Relaxed structures: I4/mcm Co2B(101) on P-6m2 WC(10-10)

3 cells of Co2B(101) on 6 of WC(10-10), with [1-1-1] along [1-213]; the film is strained by +4.3% and −1.1% in the plane and −1.8% along its normal. The learned potential PET-MAD placed the film on the substrate, for up to three pairs of terminations. DFT then relaxed up to 6 Å on each side of the interface, with the rest of the substrate held and the rest of the film rigid, and the same atoms of each slab alone.

The interface (21 B, 30 C, 42 Co and 30 W atoms), relaxed in r2SCAN+rVV10:
123
Lattice="2.8329 2.9049 0 -8.4986 8.7147 0 0 0 35.84" pbc="T T F"
W -0.002 2.904 6.834
W 2.83 2.904 6.834
W -2.835 5.809 6.834
W -0.002 5.809 6.834
W -5.668 8.714 6.834
W -2.835 8.714 6.834
C 1.413 1.452 7.56
C -1.42 4.357 7.56
C 1.413 4.357 7.56
C -4.253 7.262 7.56
C -1.42 7.262 7.56
C -4.253 10.167 7.56
W -0.001 1.452 9.264
W -2.834 4.357 9.264
W -0.001 4.357 9.264
W -5.667 7.262 9.264
W -2.834 7.262 9.264
W -5.667 10.167 9.264
C -1.421 2.905 10.121
C 1.411 2.905 10.121
C -4.254 5.81 10.121
C -1.421 5.81 10.121
C -7.087 8.715 10.121
C -4.254 8.715 10.121
W 0 0 11.795
W -2.833 2.905 11.795
W 0 2.905 11.795
W -5.666 5.81 11.795
W -2.833 5.81 11.795
W -5.666 8.715 11.795
C -1.416 1.452 12.633
C 1.416 1.452 12.633
C -4.249 4.357 12.633
C -1.416 4.357 12.633
C -7.082 7.262 12.633
C -4.249 7.262 12.633
W -0.005 1.451 14.316
W -2.835 4.354 14.314
W -0.005 4.355 14.323
W -5.668 7.259 14.303
W -2.832 7.265 14.308
W -5.672 10.161 14.311
C -1.422 5.807 15.149
C -7.094 8.699 15.146
C -1.427 2.906 15.165
C 1.411 2.899 15.152
C -4.241 5.818 15.152
C -4.252 8.708 15.153
W -2.831 2.908 16.841
W -0.009 2.881 16.838
W -5.662 5.83 16.829
W -2.807 5.835 16.823
W -5.696 8.677 16.818
W -5.696 11.584 16.836
C -7.111 10.121 17.491
C 1.397 4.344 17.608
C -4.217 4.405 17.602
C -4.168 7.25 17.642
C -4.303 10.114 17.578
C -1.422 4.373 17.735
Co -2.683 7.486 19.035
Co -1.604 2.762 19.074
B -0.628 4.64 19.138
B -4.552 6.578 19.087
Co -6.233 9.795 19.101
Co 1.157 3.287 19.395
Co -2.83 5.02 19.378
Co -6.515 7.138 19.398
B -8.018 8.592 19.466
Co 0.17 1.472 20.603
Co -0.9 6.154 20.551
Co -4.618 8.171 20.577
B -6.68 8.733 20.792
B 0.902 4.829 20.857
B -2.934 6.708 20.851
Co -4.746 5.674 21.043
Co -0.911 3.768 21.099
Co -5.639 10.557 21.218
Co -2.603 5.13 22.131
Co -6.318 7.092 22.144
Co 1.218 3.236 22.154
B -0.589 2.138 22.424
B -1.563 6.95 22.397
B -5.277 8.89 22.432
Co 0.128 5.569 22.667
Co -3.635 7.486 22.671
Co -7.401 9.443 22.694
Co -0.816 3.73 23.752
Co -4.593 5.667 23.752
Co -5.537 10.508 23.752
B 0.841 2.322 24.009
B -2.936 4.258 24.009
B -3.88 9.1 24.009
Co -0.961 1.219 24.266
Co -1.905 6.06 24.266
Co -5.683 7.997 24.266
Co -2.555 2.663 25.329
Co -3.499 7.505 25.329
Co -7.276 9.441 25.329
B 2.253 2.528 25.586
B -1.524 4.465 25.586
B -5.301 6.402 25.586
Co 0.133 3.057 25.844
Co -3.645 4.993 25.844
Co -4.589 9.835 25.844
Co -0.825 1.239 26.907
Co -1.769 6.08 26.907
Co -5.546 8.017 26.907
B -0.112 4.672 27.164
B -3.889 6.609 27.164
B -7.667 8.545 27.164
Co -1.914 3.569 27.421
Co -2.859 8.411 27.421
Co -6.636 10.347 27.421
Co 0.269 3.077 28.484
Co -3.508 5.013 28.484
Co -4.452 9.855 28.484
B -1.533 1.974 28.741
B -2.478 6.815 28.741
B -6.255 8.752 28.741
Co 0.124 0.566 28.998
Co -0.821 5.407 28.998
Co -4.598 7.344 28.998

The strained slab of I4/mcm Co2B(101) alone (21 B and 42 Co atoms), relaxed in r2SCAN+rVV10:
63
Lattice="2.8329 2.9049 0 -8.4986 8.7147 0 0 0 23.04" pbc="T T F"
Co -1.619 2.877 6.576
Co -2.589 7.739 6.565
Co -6.351 9.667 6.567
B -0.485 4.624 6.867
B -4.251 6.549 6.855
B -8.029 8.488 6.867
Co 1.099 3.222 6.978
Co -2.677 5.147 6.982
Co -6.448 7.091 6.972
Co 0.08 1.406 8.045
Co -4.639 8.188 8.043
Co -0.86 6.247 8.054
B 0.797 4.834 8.332
B -2.972 6.764 8.317
B -6.758 8.705 8.32
Co -0.994 3.757 8.669
Co -4.762 5.686 8.657
Co -5.713 10.526 8.663
Co 1.181 3.231 9.657
Co -2.599 5.168 9.66
Co -6.369 7.107 9.653
B -0.61 2.128 9.928
B -1.552 6.966 9.928
B -5.326 8.906 9.931
Co 0.1 5.573 10.191
Co -3.675 7.511 10.181
Co -7.454 9.447 10.185
Co -0.846 3.738 11.263
Co -4.623 5.675 11.263
Co -5.568 10.516 11.263
B 0.811 2.33 11.52
B -2.967 4.266 11.52
B -3.911 9.108 11.52
Co -0.992 1.227 11.777
Co -1.936 6.068 11.777
Co -5.713 8.005 11.777
Co -2.585 2.671 12.84
Co -3.53 7.513 12.84
Co -7.307 9.449 12.84
B 2.223 2.536 13.097
B -1.555 4.473 13.097
B -5.332 6.41 13.097
Co 0.102 3.065 13.355
Co -3.675 5.001 13.355
Co -4.619 9.843 13.355
Co -0.855 1.247 14.418
Co -1.8 6.088 14.418
Co -5.577 8.025 14.418
B -0.143 4.68 14.675
B -3.92 6.617 14.675
B -7.697 8.553 14.675
Co -1.945 3.577 14.932
Co -2.889 8.419 14.932
Co -6.666 10.355 14.932
Co 0.239 3.085 15.995
Co -3.539 5.021 15.995
Co -4.483 9.863 15.995
B -1.564 1.982 16.252
B -2.508 6.823 16.252
B -6.285 8.76 16.252
Co 0.093 0.574 16.509
Co -0.851 5.415 16.509
Co -4.628 7.352 16.509
